Relaxed structures: LaRhPdP2

Films of LaRhPdP2 with (100) faces were cut to different thicknesses. Each has the bulk's composition, and bare surfaces. Indices refer to the conventional cell of the ordered crystal (P4/nmm). The in-plane lattice was held at the bulk's, and all atoms relaxed.

LaRhPdP2 (P4/nmm), relaxed in PBEsol:
{"group": "P4/nmm", "origin": 2, "cell": {"a": 4.222, "c": 9.499}, "sites": [["La", "2c", 0.25, 0.25, 0.7447], ["P", "2b", 0.25, 0.75, 0.5], ["P", "2c", 0.25, 0.25, 0.142], ["Pd", "2a", 0.25, 0.75, 0], ["Rh", "2c", 0.25, 0.25, 0.3921]]}

LaRhPdP2 (P4/nmm), relaxed in r2SCAN+SOC:
{"group": "P4/nmm", "origin": 2, "cell": {"a": 4.274, "c": 9.563}, "sites": [["La", "2c", 0.25, 0.25, 0.7451], ["P", "2b", 0.25, 0.75, 0.5], ["P", "2c", 0.25, 0.25, 0.1433], ["Pd", "2a", 0.25, 0.75, 0], ["Rh", "2c", 0.25, 0.25, 0.3947]]}

The (100) surface of LaRhPdP2 (P4/nmm), 4.2 Å film, relaxed in r2SCAN:
10
Lattice="4.2746 0 0 0 9.5602 0 0 0 15.1109" pbc="T T F"
P 2.137 4.745 6.317
P 0 1.397 6.577
Rh 0 3.732 6.637
La 0 6.958 6.588
Pd 2.137 0.238 6.752
Pd 0 9.322 8.359
La 2.137 2.602 8.523
Rh 2.137 5.829 8.474
P 2.137 8.163 8.534
P 0 4.815 8.794

The (100) surface of LaRhPdP2 (P4/nmm), 4.2 Å film, relaxed in PBEsol:
10
Lattice="4.222 0 0 0 9.4991 0 0 0 15.1109" pbc="T T F"
P 2.111 4.721 6.31
P 0 1.385 6.566
Rh 0 3.707 6.644
La 0 6.921 6.605
Pd 2.111 0.229 6.745
Pd 0 9.27 8.365
La 2.111 2.578 8.506
Rh 2.111 5.792 8.467
P 2.111 8.114 8.545
P 0 4.778 8.801

The (100) surface of LaRhPdP2 (P4/nmm), 4.2 Å film, relaxed in r2SCAN+SOC:
10
Lattice="4.2739 0 0 0 9.5633 0 0 0 15.1109" pbc="T T F"
P 2.137 4.747 6.317
P 0 1.4 6.585
Rh 0 3.737 6.634
La 0 6.957 6.588
Pd 2.137 0.24 6.753
Pd 0 9.323 8.358
La 2.137 2.606 8.523
Rh 2.137 5.826 8.477
P 2.137 8.163 8.526
P 0 4.817 8.794

The (100) surface of LaRhPdP2 (P4/nmm), 6.3 Å film, relaxed in r2SCAN:
15
Lattice="4.2746 0 0 0 9.5602 0 0 0 17.2219" pbc="T T F"
P 2.137 4.818 6.317
P 0 1.317 6.541
La 0 7.02 6.533
Rh 0 3.739 6.608
Pd 2.137 0.123 6.745
La 2.137 2.5 8.611
P 0 4.821 8.611
Rh 2.137 5.796 8.611
P 2.137 8.157 8.611
Pd 0 9.497 8.611
Pd 2.137 0.123 10.477
Rh 0 3.739 10.614
P 0 1.317 10.681
La 0 7.02 10.689
P 2.137 4.818 10.905

The (100) surface of LaRhPdP2 (P4/nmm), 6.3 Å film, relaxed in PBEsol:
15
Lattice="4.222 0 0 0 9.4991 0 0 0 17.2219" pbc="T T F"
P 2.111 4.78 6.353
P 0 1.31 6.551
Rh 0 3.698 6.611
La 0 6.984 6.561
Pd 2.111 0.126 6.754
La 2.111 2.486 8.611
P 0 4.786 8.611
Rh 2.111 5.772 8.611
P 2.111 8.113 8.611
Pd 0 9.44 8.611
Pd 2.111 0.126 10.468
Rh 0 3.698 10.611
P 0 1.31 10.671
La 0 6.984 10.661
P 2.111 4.78 10.869

The (100) surface of LaRhPdP2 (P4/nmm), 6.3 Å film, relaxed in r2SCAN+SOC:
15
Lattice="4.2739 0 0 0 9.5633 0 0 0 17.2219" pbc="T T F"
P 2.137 4.818 6.318
P 0 1.32 6.539
La 0 7.021 6.535
Rh 0 3.74 6.607
Pd 2.137 0.123 6.749
La 2.137 2.503 8.611
P 0 4.823 8.611
Rh 2.137 5.798 8.611
P 2.137 8.16 8.611
Pd 0 9.499 8.611
Pd 2.137 0.123 10.473
Rh 0 3.74 10.615
P 0 1.32 10.683
La 0 7.021 10.687
P 2.137 4.818 10.904

The (100) surface of LaRhPdP2 (P4/nmm), 8.4 Å film, relaxed in r2SCAN:
20
Lattice="4.2746 0 0 0 9.5602 0 0 0 19.3328" pbc="T T F"
P 2.137 4.801 6.281
P 0 1.319 6.517
Rh 0 3.71 6.538
La 0 7.023 6.567
Pd 2.137 0.098 6.775
La 2.137 2.48 8.571
P 0 4.766 8.556
Rh 2.137 5.769 8.581
P 2.137 8.159 8.645
Pd 0 9.529 8.631
Pd 2.137 0.031 10.702
P 0 1.402 10.688
Rh 0 3.791 10.752
P 2.137 4.794 10.777
La 0 7.081 10.761
Pd 0 9.462 12.558
La 2.137 2.538 12.765
Rh 2.137 5.85 12.795
P 2.137 8.241 12.816
P 0 4.759 13.052

The (100) surface of LaRhPdP2 (P4/nmm), 8.4 Å film, relaxed in PBEsol:
20
Lattice="4.222 0 0 0 9.4991 0 0 0 19.3328" pbc="T T F"
P 2.111 4.762 6.339
P 0 1.303 6.544
Rh 0 3.674 6.553
La 0 6.99 6.606
Pd 2.111 0.095 6.799
La 2.111 2.464 8.592
P 0 4.734 8.567
Rh 2.111 5.752 8.593
Pd 0 9.471 8.648
P 2.111 8.11 8.667
Pd 2.111 0.028 10.684
P 0 1.389 10.665
Rh 0 3.747 10.74
La 0 7.035 10.741
P 2.111 4.765 10.766
Pd 0 9.404 12.534
La 2.111 2.509 12.727
Rh 2.111 5.825 12.78
P 2.111 8.196 12.789
P 0 4.737 12.994

The (100) surface of LaRhPdP2 (P4/nmm), 8.4 Å film, relaxed in r2SCAN+SOC:
20
Lattice="4.2739 0 0 0 9.5633 0 0 0 19.3328" pbc="T T F"
P 2.137 4.804 6.28
P 0 1.319 6.52
Rh 0 3.713 6.535
La 0 7.026 6.569
Pd 2.137 0.099 6.775
La 2.137 2.483 8.572
P 0 4.767 8.555
Rh 2.137 5.77 8.581
P 2.137 8.16 8.643
Pd 0 9.533 8.632
Pd 2.137 0.03 10.701
P 0 1.404 10.69
Rh 0 3.793 10.752
P 2.137 4.796 10.778
La 0 7.081 10.761
Pd 0 9.464 12.557
La 2.137 2.537 12.764
Rh 2.137 5.85 12.798
P 2.137 8.244 12.813
P 0 4.759 13.053
